Relaxed structures from a DFT study of the reaction Sb (adatom) + As (top layer) → Sb (top layer) + As (adatom) (an adatom's exchange into the top layer) on clean InAs(110)

They can include metastable forms and reference structures, such as a clean host or a free molecule. Learned potentials proposed many of the starting structures, and made any amorphous part.

A slab (As30H12In30Sb, net moment 1 μB), relaxed in r2SCAN+rVV10 with the first 24 atoms held:
73
Lattice="12.9031 0 0 0 12.1652 0 0 0 25" pbc="T T F"
H 0 1.01 6
H 4.301 1.01 6
H 8.602 1.01 6
H 0 7.093 6
H 4.301 7.093 6
H 8.602 7.093 6
H 2.151 3.679 6.18
H 6.452 3.679 6.18
H 10.753 3.679 6.18
H 2.151 9.761 6.18
H 6.452 9.761 6.18
H 10.753 9.761 6.18
In 0 0 7.429
In 4.301 0 7.429
In 8.602 0 7.429
As 2.151 4.562 7.429
As 6.452 4.562 7.429
As 10.753 4.562 7.429
In 0 6.083 7.429
In 4.301 6.083 7.429
In 8.602 6.083 7.429
As 2.151 10.645 7.429
As 6.452 10.645 7.429
As 10.753 10.645 7.429
In 2.15 2.928 9.513
In 6.457 2.947 9.54
In 10.748 2.947 9.541
In 2.15 9.04 9.541
In 6.46 9.041 9.539
In 10.745 9.041 9.54
As 4.306 1.419 9.613
As 8.602 1.418 9.611
As 12.898 1.419 9.613
As 4.307 7.525 9.59
As 8.602 7.503 9.616
As 12.897 7.523 9.591
As 2.151 4.494 11.64
As 6.46 4.41 11.746
As 10.744 4.409 11.747
In 4.342 5.969 11.684
In 8.602 5.956 11.733
In 12.862 5.97 11.687
As 2.15 10.516 11.74
As 6.456 10.516 11.74
As 10.748 10.516 11.74
In 4.304 12.052 11.737
In 8.602 12.063 11.743
In 12.899 12.053 11.739
In 2.154 3.028 13.811
As 4.305 7.46 13.83
As 12.9 7.462 13.833
As 0.022 1.448 13.89
As 4.282 1.445 13.889
As 8.602 1.45 13.89
As 8.601 7.501 13.88
In 2.152 8.987 13.933
In 6.437 2.981 14.012
In 10.767 2.98 14.014
In 6.434 9.017 13.952
In 10.769 9.017 13.954
In 8.602 11.608 15.547
In 8.598 5.558 15.619
In 0.006 11.601 15.559
In 4.296 11.6 15.56
In 12.848 5.662 15.747
In 4.352 5.668 15.753
As 2.142 4.115 16.263
As 6.458 4.25 16.349
As 10.738 4.253 16.349
As 2.15 10.276 16.263
As 6.449 10.316 16.271
As 10.755 10.318 16.271
Sb 2.153 6.698 17.343

A slab (As30H12In30Sb, net moment 1 μB), relaxed in r2SCAN+rVV10 with the first 24 atoms held:
73
Lattice="12.9031 0 0 0 12.1652 0 0 0 25" pbc="T T F"
H 0 1.01 6
H 4.301 1.01 6
H 8.602 1.01 6
H 0 7.093 6
H 4.301 7.093 6
H 8.602 7.093 6
H 2.151 3.679 6.18
H 6.452 3.679 6.18
H 10.753 3.679 6.18
H 2.151 9.761 6.18
H 6.452 9.761 6.18
H 10.753 9.761 6.18
In 0 0 7.429
In 4.301 0 7.429
In 8.602 0 7.429
As 2.151 4.562 7.429
As 6.452 4.562 7.429
As 10.753 4.562 7.429
In 0 6.083 7.429
In 4.301 6.083 7.429
In 8.602 6.083 7.429
As 2.151 10.645 7.429
As 6.452 10.645 7.429
As 10.753 10.645 7.429
In 2.151 2.942 9.531
In 6.462 2.954 9.54
In 10.742 2.954 9.54
In 2.151 9.016 9.508
In 6.461 9.035 9.542
In 10.743 9.034 9.541
As 4.312 1.438 9.6
As 8.602 1.424 9.608
As 12.893 1.438 9.6
As 4.309 7.504 9.605
As 8.602 7.489 9.625
As 12.895 7.504 9.605
As 2.151 10.606 11.624
As 2.151 4.408 11.725
In 4.328 5.909 11.684
In 8.601 5.928 11.739
In 12.876 5.908 11.684
As 6.475 10.548 11.726
As 10.729 10.547 11.726
In 4.335 12.089 11.728
In 12.87 12.088 11.727
As 6.46 4.374 11.769
As 10.743 4.375 11.768
In 8.602 12.125 11.775
In 2.15 8.966 13.663
As 4.311 7.482 13.761
As 12.892 7.483 13.761
As 0.02 1.41 13.932
As 4.28 1.409 13.933
As 8.602 7.488 13.864
In 6.45 9.002 13.893
In 10.754 9.002 13.892
As 8.603 1.505 13.955
In 2.15 3.023 14.003
In 6.402 3.032 14.106
In 10.803 3.036 14.106
In 8.6 11.611 15.544
In 4.44 11.541 15.559
In 12.759 11.544 15.558
In 8.602 5.583 15.665
In 4.175 5.878 15.846
In 0.127 5.884 15.85
As 2.147 10.245 16.04
As 2.15 4.242 16.312
As 6.515 10.209 16.284
As 10.686 10.208 16.284
As 6.364 4.431 16.363
As 10.841 4.433 16.364
Sb 2.146 7.789 17.196

A slab (As30H12In30Sb, net moment 1 μB), relaxed in r2SCAN+rVV10 with the first 24 atoms held:
73
Lattice="12.9031 0 0 0 12.1652 0 0 0 25" pbc="T T F"
H 0 1.01 6
H 4.301 1.01 6
H 8.602 1.01 6
H 0 7.093 6
H 4.301 7.093 6
H 8.602 7.093 6
H 2.151 3.679 6.18
H 6.452 3.679 6.18
H 10.753 3.679 6.18
H 2.151 9.761 6.18
H 6.452 9.761 6.18
H 10.753 9.761 6.18
In 0 0 7.429
In 4.301 0 7.429
In 8.602 0 7.429
As 2.151 4.562 7.429
As 6.452 4.562 7.429
As 10.753 4.562 7.429
In 0 6.083 7.429
In 4.301 6.083 7.429
In 8.602 6.083 7.429
As 2.151 10.645 7.429
As 6.452 10.645 7.429
As 10.753 10.645 7.429
In 2.146 2.948 9.541
In 6.451 2.928 9.513
In 10.758 2.947 9.541
In 2.144 9.041 9.54
In 6.45 9.04 9.541
In 10.761 9.04 9.539
As 0 1.418 9.611
As 4.295 1.418 9.613
As 8.607 1.419 9.612
As 0.001 7.503 9.615
As 4.294 7.522 9.592
As 8.608 7.524 9.589
As 6.451 4.493 11.642
As 2.142 4.408 11.747
As 10.761 4.41 11.745
In 0.001 5.957 11.732
In 4.26 5.969 11.689
In 8.642 5.968 11.683
As 2.146 10.516 11.74
As 6.45 10.515 11.74
As 10.755 10.515 11.737
In 4.298 12.054 11.741
In 8.604 12.051 11.736
In 12.902 12.061 11.741
In 6.46 3.03 13.817
As 4.297 7.463 13.834
As 8.605 7.46 13.827
As 4.325 1.449 13.891
As 8.584 1.442 13.888
As 12.901 1.448 13.887
As 12.9 7.502 13.878
In 6.454 8.986 13.933
In 10.733 9.017 13.95
In 2.162 2.978 14.015
In 10.736 2.98 14.011
In 2.166 9.017 13.954
In 0 11.607 15.546
In 12.893 5.556 15.615
In 4.307 11.601 15.559
In 8.597 11.598 15.56
In 4.244 5.658 15.744
In 8.65 5.678 15.759
As 6.431 4.117 16.268
As 2.132 4.254 16.344
As 10.752 4.251 16.346
As 2.153 10.318 16.271
As 6.452 10.274 16.263
As 10.751 10.314 16.269
Sb 6.46 6.703 17.345

A slab (As30H12In30Sb, net moment 1 μB), relaxed in r2SCAN+rVV10 with the first 24 atoms held:
73
Lattice="12.9031 0 0 0 12.1652 0 0 0 25" pbc="T T F"
H 0 1.01 6
H 4.301 1.01 6
H 8.602 1.01 6
H 0 7.093 6
H 4.301 7.093 6
H 8.602 7.093 6
H 2.151 3.679 6.18
H 6.452 3.679 6.18
H 10.753 3.679 6.18
H 2.151 9.761 6.18
H 6.452 9.761 6.18
H 10.753 9.761 6.18
In 0 0 7.429
In 4.301 0 7.429
In 8.602 0 7.429
As 2.151 4.562 7.429
As 6.452 4.562 7.429
As 10.753 4.562 7.429
In 0 6.083 7.429
In 4.301 6.083 7.429
In 8.602 6.083 7.429
As 2.151 10.645 7.429
As 6.452 10.645 7.429
As 10.753 10.645 7.429
In 2.155 2.947 9.541
In 6.446 2.947 9.541
In 10.753 2.928 9.513
In 2.158 9.041 9.54
In 6.444 9.04 9.539
In 10.753 9.04 9.542
As 0.005 1.419 9.613
As 4.301 1.418 9.611
As 8.597 1.419 9.613
As 0.006 7.523 9.591
As 4.301 7.503 9.615
As 8.596 7.524 9.59
As 10.753 4.494 11.641
As 2.158 4.409 11.747
As 6.443 4.41 11.746
In 0.041 5.97 11.687
In 4.301 5.956 11.732
In 8.561 5.969 11.685
As 2.155 10.516 11.74
As 6.448 10.515 11.739
As 10.753 10.515 11.74
In 0.003 12.053 11.739
In 4.301 12.062 11.742
In 8.599 12.052 11.738
In 10.75 3.03 13.814
As 0.003 7.461 13.833
As 8.598 7.46 13.831
As 4.302 1.45 13.889
As 8.622 1.446 13.889
As 12.88 1.447 13.89
As 4.301 7.501 13.879
In 10.751 8.986 13.935
In 2.136 2.978 14.013
In 6.467 2.981 14.013
In 2.133 9.016 13.953
In 6.469 9.016 13.952
In 4.301 11.607 15.546
In 4.303 5.557 15.618
In 8.607 11.601 15.559
In 12.897 11.601 15.558
In 0.053 5.664 15.75
In 8.551 5.669 15.755
As 10.759 4.114 16.267
As 2.162 4.25 16.346
As 6.444 4.252 16.348
As 2.148 10.318 16.27
As 6.453 10.316 16.27
As 10.752 10.277 16.263
Sb 10.749 6.696 17.35

A slab (As30H12In30Sb, net moment 1 μB), relaxed in r2SCAN+rVV10 with the first 24 atoms held:
73
Lattice="12.9031 0 0 0 12.1652 0 0 0 25" pbc="T T F"
H 0 1.01 6
H 4.301 1.01 6
H 8.602 1.01 6
H 0 7.093 6
H 4.301 7.093 6
H 8.602 7.093 6
H 2.151 3.679 6.18
H 6.452 3.679 6.18
H 10.753 3.679 6.18
H 2.151 9.761 6.18
H 6.452 9.761 6.18
H 10.753 9.761 6.18
In 0 0 7.429
In 4.301 0 7.429
In 8.602 0 7.429
As 2.151 4.562 7.429
As 6.452 4.562 7.429
As 10.753 4.562 7.429
In 0 6.083 7.429
In 4.301 6.083 7.429
In 8.602 6.083 7.429
As 2.151 10.645 7.429
As 6.452 10.645 7.429
As 10.753 10.645 7.429
In 2.152 2.935 9.511
In 10.746 2.949 9.54
In 6.46 2.953 9.542
In 2.153 9.024 9.53
In 6.461 9.037 9.541
In 10.742 9.035 9.541
As 4.309 1.421 9.605
As 8.601 1.409 9.622
As 12.899 1.42 9.606
As 4.312 7.519 9.601
As 8.601 7.508 9.606
As 12.895 7.523 9.599
As 2.15 4.525 11.628
As 6.475 4.466 11.725
As 10.73 4.463 11.723
In 4.333 6.007 11.732
In 12.869 6.008 11.726
As 2.153 10.488 11.725
In 4.327 11.992 11.686
In 8.605 12.013 11.735
In 12.88 11.991 11.685
In 8.605 6.039 11.769
As 6.462 10.462 11.767
As 10.746 10.46 11.768
In 2.151 2.884 13.668
As 4.312 1.403 13.761
As 12.893 1.401 13.761
As 8.601 1.406 13.86
In 6.451 2.922 13.892
In 10.753 2.919 13.89
As 0.019 7.493 13.931
As 4.28 7.494 13.935
As 8.602 7.59 13.948
In 2.148 9.105 14.004
In 6.402 9.121 14.103
In 10.8 9.118 14.105
In 8.607 5.532 15.536
In 4.448 5.461 15.559
In 12.767 5.459 15.556
In 8.605 11.665 15.661
In 4.178 11.966 15.846
In 0.13 11.973 15.853
As 2.154 4.159 16.043
As 6.523 4.128 16.282
As 10.688 4.129 16.279
As 2.152 10.329 16.308
As 6.367 10.514 16.362
As 10.844 10.52 16.361
Sb 2.16 1.705 17.205

A slab (As30H12In30Sb, net moment 1 μB), relaxed in r2SCAN+rVV10 with the first 24 atoms held:
73
Lattice="12.9031 0 0 0 12.1652 0 0 0 25" pbc="T T F"
H 0 1.01 6
H 4.301 1.01 6
H 8.602 1.01 6
H 0 7.093 6
H 4.301 7.093 6
H 8.602 7.093 6
H 2.151 3.679 6.18
H 6.452 3.679 6.18
H 10.753 3.679 6.18
H 2.151 9.761 6.18
H 6.452 9.761 6.18
H 10.753 9.761 6.18
In 0 0 7.429
In 4.301 0 7.429
In 8.602 0 7.429
As 2.151 4.562 7.429
As 6.452 4.562 7.429
As 10.753 4.562 7.429
In 0 6.083 7.429
In 4.301 6.083 7.429
In 8.602 6.083 7.429
As 2.151 10.645 7.429
As 6.452 10.645 7.429
As 10.753 10.645 7.429
In 2.15 2.937 9.514
In 6.46 2.951 9.541
In 10.744 2.952 9.541
In 2.15 9.026 9.533
In 6.46 9.034 9.538
In 10.744 9.035 9.538
As 4.307 1.421 9.606
As 8.602 1.409 9.622
As 12.897 1.422 9.606
As 4.31 7.518 9.602
As 8.602 7.509 9.604
As 12.894 7.518 9.602
As 2.151 4.52 11.636
As 6.479 4.464 11.726
As 10.726 4.464 11.726
In 4.337 6 11.728
In 12.868 6 11.729
As 2.15 10.49 11.728
In 4.328 11.995 11.69
In 8.602 12.012 11.733
In 12.876 11.995 11.689
In 8.602 6.047 11.771
As 6.46 10.462 11.761
As 10.744 10.463 11.76
In 2.15 2.889 13.687
As 4.311 1.405 13.766
As 12.892 1.405 13.765
As 8.602 1.397 13.86
In 6.457 2.918 13.894
In 10.747 2.919 13.894
As 0.008 7.494 13.927
As 4.293 7.494 13.927
As 8.603 7.61 13.94
In 2.15 9.091 13.999
In 6.4 9.136 14.102
In 10.805 9.137 14.102
In 8.601 5.548 15.516
In 4.52 5.493 15.577
In 12.681 5.493 15.577
In 8.603 11.667 15.673
In 0.16 11.968 15.846
In 4.142 11.963 15.844
Sb 2.149 4.093 16.307
As 6.562 4.126 16.282
As 10.64 4.126 16.282
As 2.15 10.295 16.312
As 6.352 10.529 16.362
As 10.854 10.531 16.363
As 2.15 1.509 17.086
